Relaxed structures: amorphous Ti46Nb30Ge24 oxide

A learned potential made each cell by melting and quenching, and DFT then relaxed it at 0 K.

A cell of the glass, with its volume free (Ge8Nb10O71Ti15), relaxed in r2SCAN+rVV10:
104
Lattice="11.2144 0 0 0 11.2144 0 0 0 11.2144" pbc="T T T"
Ti 11.027 0.897 0.049
O 10.562 3.11 0.03
Ti 7.986 6.947 0.134
O 5.784 4.433 0.373
O 2.61 6.317 0.461
O 8.468 5.271 0.557
Ti 9.683 9.325 0.841
O 11.094 5.625 0.945
O 5.963 1.155 1
Nb 3.938 9.252 1.007
O 8.123 10.277 1.025
Ge 6.421 10.715 0.979
Ti 6.516 2.887 1.146
O 6.681 7.6 1.216
Nb 9.802 4.078 1.436
O 9.326 7.556 1.442
O 0.66 1.151 1.647
O 2.8 10.478 1.77
O 8.158 3.072 1.859
O 4.225 7.691 2.081
O 3.014 4.273 2.192
Ti 2.947 6.138 2.321
O 5.487 9.93 2.289
O 10.984 8.962 2.39
Ti 10.703 6.824 2.508
Ge 1.956 0.553 2.59
O 1.317 6.769 2.716
O 10.777 3.232 2.814
O 5.587 3.208 2.941
Nb 6.197 8.074 3.049
O 3.265 1.545 3.099
O 9.801 5.411 3.216
Ge 3.831 3.19 3.269
O 7.61 9.263 3.526
O 7.009 1.063 3.663
O 9.492 0.121 3.833
O 6.879 6.506 3.783
O 1.106 10.984 3.928
Ti 0.592 8.964 4.013
O 3.621 5.968 4.059
O 2.359 8.682 4.09
Ge 7.824 10.866 4.227
Ti 6.971 2.819 4.372
Ti 10.482 3.994 4.454
O 8.63 3.4 4.637
O 10.832 7.431 4.618
O 5.112 8.337 4.654
O 0.984 4.823 4.908
Ti 10.842 0.341 4.96
O 11.192 2.226 5.041
O 3.553 3.475 4.997
O 6.046 4.477 5.365
Ti 2.663 5.269 5.39
Ge 3.527 8.5 5.367
O 10.777 9.693 5.481
Nb 6.844 6.166 5.744
O 8.267 7.711 5.676
O 6.206 2.091 5.892
O 7.539 10.549 5.931
Ti 9.867 8.061 6.137
O 3.429 10.05 6.198
O 2.867 7.104 6.258
O 1.167 0.692 6.619
O 9.825 0.753 6.608
O 10.35 4.039 6.596
Nb 4.875 3.134 6.703
O 8.132 5.412 6.799
Nb 0.029 2.281 7.028
O 3.598 4.801 7.049
O 5.593 6.777 6.964
Ti 2.798 0.158 7.238
O 3.86 1.671 7.272
Ge 8.562 10.919 7.289
O 9.982 6.949 7.799
O 9.215 9.355 7.781
O 1.352 3.089 7.996
Ti 9.54 4.982 7.969
Nb 3.976 6.463 8.083
O 0.49 8.961 8.115
O 5.758 3.644 8.249
O 3.813 8.362 8.378
O 7.761 0.705 8.451
O 10.206 2.369 8.664
O 2.511 10.572 8.817
O 8.335 4.01 8.988
O 2.184 6.59 8.957
Ge 10.258 8.292 9.012
Nb 2.096 8.722 9.137
O 10.957 4.907 9.28
Ti 8.461 2.02 9.514
O 4.83 5.681 9.477
Ge 0.504 3.203 9.679
O 7.305 6.317 9.732
Nb 6.497 4.6 9.83
O 0.955 1.463 10.049
O 0.309 7.676 10.213
O 9.044 8.416 10.36
O 7.04 2.712 10.496
O 1.788 4.101 10.519
Nb 1.201 5.886 10.618
O 9.219 1.054 10.776
O 2.667 8.794 10.939
O 5.292 9.925 11.032
O 10.942 10.26 11.171

A cell of the glass, with its volume free (Ge8Nb10O71Ti15), relaxed in r2SCAN+rVV10:
104
Lattice="11.2681 0 0 0 11.2681 0 0 0 11.2681" pbc="T T T"
Ge 4.246 3.874 0.087
O 2.579 4.377 0.12
O 1.944 6.971 0.066
O 7.718 6.409 0.233
O 0.215 9.15 0.329
O 4.842 0.59 0.44
Ti 6.766 8.185 0.467
O 8.681 8.792 0.63
O 4.733 8.127 0.724
O 6.388 10.026 0.746
Ti 0.495 0.76 0.81
O 9.179 4.05 0.923
Ge 4.587 10.012 0.885
O 10.034 0.001 1.082
Ge 0.657 7.63 1.077
O 0.236 2.466 1.206
O 10.341 6.784 1.238
O 7.405 1.257 1.356
O 4.944 3.371 1.6
Ti 10.255 3.318 2.189
O 3.494 10.121 2.207
O 1.026 0.016 2.369
O 7.123 7.717 2.417
Ti 9.052 7.675 2.363
O 1.309 7.783 2.66
O 5.102 5.967 2.782
O 11.193 4.647 2.951
Ti 7.656 1.458 3.108
O 3.148 1.557 3.083
Ti 5.582 4.242 3.06
O 9.266 2.294 3.302
O 9.725 8.909 3.4
Ti 2.475 11.044 3.377
Ge 5.883 7.276 3.629
O 6.134 2.35 3.728
O 7.302 4.61 3.659
O 9.049 6.549 3.836
O 7.601 11.125 3.897
O 5.273 8.851 4.024
O 4.998 0.041 4.196
O 4.233 3.939 4.414
O 3.171 6.719 4.405
Ti 1.749 7.905 4.434
Nb 4.37 1.749 4.471
O 2.048 9.631 4.565
Ti 0.01 5.233 4.652
Ge 6.344 10.147 4.662
O 0.053 7.082 4.924
Ti 9.486 8.067 5.106
Ge 3.211 5.164 5.213
O 6.385 6.601 5.2
O 7.682 8.89 5.236
O 2.571 0.828 5.259
O 1.575 4.548 5.289
Nb 8.08 5.245 5.288
O 9.855 4.498 5.429
O 8.645 6.854 6.298
O 4.726 1.785 6.357
O 5.974 10.376 6.426
O 10.382 8.959 6.549
O 7.486 4.079 6.573
O 1.881 7.694 6.636
O 3.874 5.515 6.777
Ge 2.137 0.564 6.903
Nb 6.662 7.988 6.854
O 4.793 8.082 7.135
O 0.891 1.718 7.297
O 1.322 10.347 7.334
Ti 5.515 0.556 7.455
O 7.013 1.576 7.587
O 9.726 0.255 7.689
Ti 3.361 6.977 7.724
Ti 0.926 8.729 7.824
Ge 9.421 9.816 7.803
O 6.76 6.508 7.927
O 7.825 9.129 7.913
O 3.44 0.495 8.134
O 9.435 2.884 8.428
Nb 7.479 3.218 8.367
Nb 10.782 1.638 8.608
O 1.994 5.572 8.604
O 5.983 4.25 8.757
O 2.2 8.336 9.041
O 10.454 9.205 9.13
O 5.585 0.219 9.339
O 4.223 6.832 9.435
O 0.671 3.06 9.518
O 8.24 4.917 9.602
Nb 6.535 5.905 9.767
Nb 1.286 4.731 10.006
O 6.479 7.877 10.021
O 10.925 0.51 10.126
Nb 3.669 0.741 10.121
O 7.236 2.255 10.132
O 4.137 2.575 10.153
O 8.24 10.855 10.216
O 10.909 5.61 10.301
Ti 3.355 7.93 10.558
O 3.638 9.889 10.6
Nb 6.842 0.639 10.907
O 2.07 0.778 10.988
Nb 9.844 10.028 11.008
O 5.357 5.189 11.065
Ti 9.267 5.446 11.108

A cell of the glass, with its volume free (Ge7Nb10O69Ti15), relaxed in r2SCAN+rVV10:
101
Lattice="10.9739 0 0 0 10.9739 0 0 0 10.9739" pbc="T T T"
O 4.91 2.764 0.05
O 7.42 5.981 0.389
Ti 2.673 7.018 0.432
O 0.976 8.088 0.383
O 2.262 0.12 0.487
O 2.065 3.399 0.533
O 6.946 1.157 0.61
Ti 8.983 4.692 0.634
O 9.732 6.493 1.141
O 6.313 8.239 1.11
Ti 8.174 7.829 1.283
O 10.555 4.132 1.353
O 4.814 10.642 1.445
Nb 5.197 1.471 1.493
O 7.898 3.625 1.643
O 3.52 8.19 1.584
O 8.629 9.589 1.658
Ge 1.253 4.342 1.776
O 2.033 5.953 2.013
O 0.196 1.428 2.203
Nb 1.946 0.792 2.275
O 3.445 1.899 2.303
Nb 5.087 8.897 2.347
O 8.244 7.26 3.015
O 6.085 1.736 3.087
O 2.05 10.095 3.066
O 8.691 1.114 3.18
Ti 7.576 2.91 3.231
Ge 8.326 10.371 3.175
O 1.517 4.044 3.486
O 6.207 4.247 3.491
O 6.622 10.089 3.579
O 5.476 7.668 3.698
O 9.348 3.364 3.88
Ti 10.472 1.83 3.959
O 0.222 6.696 4.094
Nb 1.96 5.952 4.224
O 4.323 10.017 4.177
O 1.532 1.491 4.251
O 9.169 9.305 4.322
Ti 9.41 7.179 4.387
O 4.014 5.572 4.541
O 2.864 7.701 4.548
Ge 2.587 9.472 4.679
O 3.77 3.119 4.95
Nb 5.372 4.216 5.123
O 8.842 5.622 5.121
O 10.115 0.655 5.24
O 0.871 9.484 5.211
Ge 5.823 10.429 5.219
O 7.358 3.138 5.329
Ti 4.862 7.088 5.34
Nb 1.979 2.867 5.469
O 10.938 3.076 5.608
Ti 9.272 3.968 5.733
O 1.81 4.941 5.755
Ti 10.272 9.902 5.777
O 7.335 0.4 5.867
O 6.03 5.818 5.921
O 6.065 8.834 6.1
O 9.793 7.878 6.176
O 5.036 0.661 6.378
O 3.065 9.777 6.377
O 2.354 1.717 6.866
Nb 6.908 1.966 6.862
O 5.466 3.191 6.955
O 4.193 7.386 7.09
O 1.552 7.429 7.157
O 10.169 5.085 7.27
Ti 10.829 6.892 7.273
O 8.673 2.976 7.395
Ti 3.507 0.37 7.545
O 10.18 10.117 7.612
Ti 2.951 8.439 7.836
Ge 6.007 8.837 7.917
O 7.556 9.521 8.378
O 4.598 9.705 8.411
O 2.121 10.262 8.587
Ti 9.809 3.912 8.712
O 6.647 1.837 8.816
O 10.495 7.764 8.791
O 4.044 1.367 8.915
O 6.199 7.362 8.877
O 3.273 4.019 8.976
O 0.491 3.322 9.062
Ti 4.791 2.988 9.244
Nb 9.271 9.728 9.165
O 6.053 4.534 9.298
O 8.887 0.514 9.673
O 2.812 8.118 9.752
Ge 1.819 4.125 9.904
O 9.717 5.375 9.855
Ge 7.769 1.711 10.199
O 8.681 3.223 10.197
Nb 5.948 6.081 10.196
O 1.36 5.793 10.344
Nb 1.659 9.75 10.336
O 10.892 10.164 10.258
O 9.013 8.235 10.529
Ti 10.565 7.016 10.577
O 4.236 6.104 10.958

A cell of the glass, with its volume free (Ge8Nb10O71Ti15), relaxed in r2SCAN+rVV10:
104
Lattice="11.0196 0 0 0 11.0196 0 0 0 11.0196" pbc="T T T"
O 7.544 9.978 0.032
O 6.118 4.079 0.128
Nb 1.488 10.145 0.113
O 1.756 1.067 0.2
Ti 6.646 8.41 0.319
O 10.721 9.722 0.335
O 4.863 6.825 0.409
O 0.287 3.599 0.619
O 8.029 7.202 0.617
O 9.621 0.94 0.704
O 3.014 8.69 0.76
O 6.798 1.517 1.054
O 10.327 6.326 1.134
O 3.916 4.15 1.184
Nb 5.363 2.704 1.338
O 5.74 8.795 1.862
Ti 10.136 10.523 1.978
O 1.154 10.458 2.095
Ge 4.069 8.378 2.171
Ti 10.967 3.949 2.352
O 9.613 8.788 2.528
Nb 9.299 6.979 2.602
O 4.12 1.91 2.678
O 9.201 4.53 2.732
O 8.462 11.012 2.674
O 1.398 5.005 2.765
O 0.008 2.212 2.947
O 6.413 3.482 2.868
O 1.457 7.996 2.915
O 3.793 6.85 3.021
O 3.537 9.933 2.997
O 7.557 6.511 3.29
Ge 2.108 6.433 3.471
Nb 7.502 4.668 3.777
O 5.942 0.094 3.903
Nb 4.19 0.587 3.907
Nb 1.585 9.659 3.874
O 10.754 10.812 4.009
O 10.315 6.59 4.099
Ti 7.752 0.275 4.236
Ge 10.631 1.641 4.597
O 2.247 0.41 4.713
O 8.83 1.73 4.74
O 2.977 8.786 5.061
O 6.084 5.062 5.156
O 1.738 6.25 5.178
O 0.487 8.777 5.214
O 8.398 9.95 5.215
O 0.084 3.251 5.256
O 8.37 4.072 5.314
O 4.287 1.42 5.629
Ti 0.094 6.774 5.817
Ti 10.127 9.865 5.765
O 10.787 0.681 6.226
O 9.462 7.88 6.243
Ge 2.797 0.972 6.482
O 7.118 1.057 6.462
Ti 8.083 2.716 6.509
O 4.768 7.014 6.546
Ti 3.928 8.646 6.543
O 5.15 10.002 6.588
O 1.915 2.499 6.803
O 10.451 5.344 6.767
Nb 5.616 5.385 6.9
Ti 0.137 3.7 6.985
O 4.186 4.155 7.026
O 2.418 10.403 7.113
O 9.623 2.622 7.444
Ge 6.427 10.813 7.444
O 7.001 3.811 7.534
O 7.223 6.514 7.542
O 0.814 7.525 7.523
O 10.519 9.807 7.605
O 1.659 4.741 7.843
Nb 8.39 7.885 7.753
O 7.535 9.515 7.809
Ge 2.952 3.423 8.01
Ti 10.541 0.762 8.24
O 3.612 1.592 8.218
O 3.171 8.294 8.187
Ti 1.304 9.317 8.209
Ti 1.396 6.359 8.849
O 5.973 0.367 9.047
O 9.045 0.451 9.042
O 0.484 2.375 9.006
O 5.475 5.133 9.07
O 0.863 10.84 9.265
O 9.27 7.73 9.373
Ti 7.155 4.083 9.486
Ge 4.316 0.682 9.586
O 7.68 2.427 9.82
O 2.926 3.64 9.802
O 0.042 5.893 9.792
O 3.017 6.343 9.842
O 5.535 8.541 9.819
O 1.481 8.485 9.876
O 8.537 5.078 9.954
Ti 3.767 8.2 10.024
O 3.404 10.268 9.957
Ti 1.372 2.683 10.536
Ge 9.467 6.426 10.589
Nb 4.393 5.179 10.73
Nb 8.072 0.777 10.789
O 4.468 1.722 10.949

A cell of the glass, with its volume free (Ge8Nb10O71Ti15), relaxed in r2SCAN+rVV10:
104
Lattice="11.0725 0 0 0 11.0725 0 0 0 11.0725" pbc="T T T"
O 3.454 9.126 0.04
Nb 2.473 5.906 0.072
O 4.178 0.949 0.293
Nb 9.837 9.364 0.578
Ti 3.333 2.597 0.661
O 5.288 3.374 0.72
Ti 10.876 3.572 0.667
O 9.43 5.073 0.75
O 6.941 5.605 0.661
O 1.432 2.486 0.79
O 3.268 4.564 1.092
O 5.613 8.314 1.089
Ge 6.489 2.19 1.232
O 2.244 7.252 1.347
Ti 5.258 5.216 1.369
O 7.884 3.063 1.848
Ti 3.802 8.174 1.821
O 8.417 9.388 1.815
O 10.433 2.138 1.896
O 11.066 9.356 2.139
Ti 8.059 5.212 2.258
O 3.126 2.306 2.5
O 0.828 4.113 2.647
O 4.377 6.542 2.645
O 5.78 1.572 2.73
O 8.19 6.926 2.74
Nb 1.284 2.171 2.867
O 6.267 4.976 2.925
O 10.937 6.709 3.032
O 6.124 9.983 3.075
Ti 9.081 2.42 3.245
O 9.462 4.415 3.238
O 3.272 9.191 3.191
O 1.573 0.324 3.324
O 8.263 0.761 3.422
Nb 7.57 8.649 3.437
Ti 10.922 8.36 3.586
Ge 0.053 5.173 3.868
Nb 6.533 0.447 4.017
O 6.224 7.626 4.223
O 10.667 2.059 4.32
O 4.153 4.364 4.407
O 9.338 8.718 4.44
Ti 2.343 10.191 4.437
Nb 5.085 6.063 4.473
O 1.615 5.535 4.708
O 8.158 2.954 4.864
O 1.793 2.695 4.95
O 1.168 8.633 5.008
Ge 2.628 4.224 5.235
O 7.394 9.913 5.157
O 10.253 5.241 5.466
O 6.539 5.343 5.531
O 5.936 1.106 5.717
O 1.129 0.013 5.821
Ge 9.114 3.996 5.849
O 3.506 10.561 5.782
O 4.085 6.721 5.926
Ti 0.095 1.576 6.032
O 9.72 0.314 6.258
Nb 8.814 9.843 6.45
Ge 0.776 8.303 6.746
O 10.036 2.871 6.931
O 3.094 4.406 6.954
O 10.146 8.538 7
Ti 2.447 0.163 7.174
Ge 5.314 1.732 7.184
O 3.572 1.757 7.212
Ge 6.498 4.806 7.172
O 8.261 4.575 7.311
O 1.369 6.762 7.297
O 1.243 1.638 7.642
O 5.877 3.278 7.625
Ti 3.776 6.379 7.788
O 1.619 9.452 7.804
O 7.857 10.109 7.974
O 5.49 5.849 8.13
Ti 2.345 3.157 8.227
O 0.731 4.101 8.31
O 5.704 0.87 8.671
O 8.309 1.676 8.7
Ti 9.171 3.214 8.751
Ti 0.681 5.8 8.819
O 4.034 7.897 8.819
O 3.156 10.781 9.019
O 9.945 5.981 9.064
O 2.751 5.502 9.18
Ti 7.61 0.213 9.552
O 7.974 4.331 9.668
O 3.045 2.854 9.803
O 7.131 7.323 9.837
Ge 4.62 0.145 9.909
O 1.37 7.43 9.893
Nb 2.024 9.173 9.858
O 5.845 9.925 9.982
O 10.206 2.927 10.225
Nb 5.478 8.024 10.322
Nb 8.532 5.985 10.379
O 9.009 10.538 10.407
O 0.603 9.921 10.672
O 0.822 5.015 10.865
O 4.473 6.416 11.013
O 9.581 7.697 11.048
O 6.94 1.076 11.07

A cell of the glass, with its volume free (Ge8Nb8O66Ti15), relaxed in r2SCAN+rVV10:
97
Lattice="10.7312 0 0 0 10.7312 0 0 0 10.7312" pbc="T T T"
O 8.621 0.409 0.088
O 10.531 3.285 0.118
O 3.826 5.638 0.271
O 0.248 9.488 0.633
O 4.074 10.708 0.572
O 8.058 2.73 0.77
Ti 7.92 4.621 0.758
Ge 3.578 9.159 1.246
Ti 10.293 7.181 1.372
Ti 5.058 4.895 1.54
O 1.3 6.527 1.457
O 0.894 1.214 1.686
Ge 0.444 2.907 1.732
O 1.957 3.749 1.793
O 4.936 8.223 1.783
Nb 7.927 0.944 1.882
O 9.173 5.83 1.902
O 4.884 3.192 2.059
O 7.451 7.771 2.097
O 6.575 10.461 2.05
O 6.76 5.184 2.236
Ti 0.477 10.305 2.249
Ge 2.052 5.34 2.514
O 2.268 9.356 2.461
O 9.35 0.177 2.656
O 10.248 8.466 2.731
O 9.895 3.12 2.922
O 3.767 5.544 2.916
Nb 6.16 8.893 3.238
O 7.364 2.213 3.319
Ti 7.781 6.584 3.378
Ti 5.555 2.684 3.666
O 1.049 5.236 3.919
O 4.396 9.446 3.917
O 5.927 6.904 4.028
O 4.541 1.382 4.204
O 0.852 10.494 4.179
O 7.792 8.386 4.358
Ti 2.5 9.044 4.421
Ti 8.883 2.968 4.522
O 9.498 6.73 4.645
Ti 10.062 8.505 4.612
O 5.535 4.2 4.723
O 6.545 10.356 4.717
O 8.077 4.842 4.795
O 3.327 7.394 4.823
O 1.625 2.492 4.999
Nb 4.378 5.927 4.992
O 9.614 1.458 5.129
O 1 8.14 5.081
Ge 0.585 1.106 5.337
Ge 1.377 4.238 5.356
Ti 4.792 10.689 5.433
O 10.234 3.902 5.605
O 3.097 4.677 5.588
O 2.944 10.168 5.815
O 7.403 2.733 5.976
O 9.391 9.509 5.963
Ti 9.596 5.606 6.1
Ti 7.584 9.401 6.104
Ti 6.815 4.505 6.215
O 0.836 5.501 6.628
O 5.436 5.973 6.631
O 5.325 9.116 6.551
O 5.107 1.242 6.748
O 0.89 0.512 6.925
O 7.382 7.883 7.174
O 7.545 0.17 7.262
O 8.18 5.4 7.282
O 2.345 8.083 7.326
O 10.003 7.027 7.524
Ti 1.996 9.953 7.575
Nb 6.644 1.705 7.683
Ge 1.068 6.958 7.705
O 6.107 3.756 7.852
Ti 5.558 7.92 7.889
O 3.172 0.037 8.637
O 8.341 2.555 8.577
O 0.527 9.121 8.57
O 4.12 6.668 8.663
Nb 8.4 6.953 8.856
O 3.665 3.881 8.975
Nb 5.041 4.886 9.012
O 8.392 8.932 9.101
O 6.595 6.694 9.164
O 5.371 9.121 9.237
O 10.487 0.765 9.266
O 1.426 6.262 9.289
O 5.802 1.211 9.369
Ge 4.624 10.664 9.627
Nb 9.976 9.661 9.763
Nb 9.355 2.055 9.967
O 8.581 5.296 10.003
Ge 2.928 6.78 10.016
O 9.728 7.507 10.392
O 2.8 8.403 10.59
O 6.099 4.495 10.683
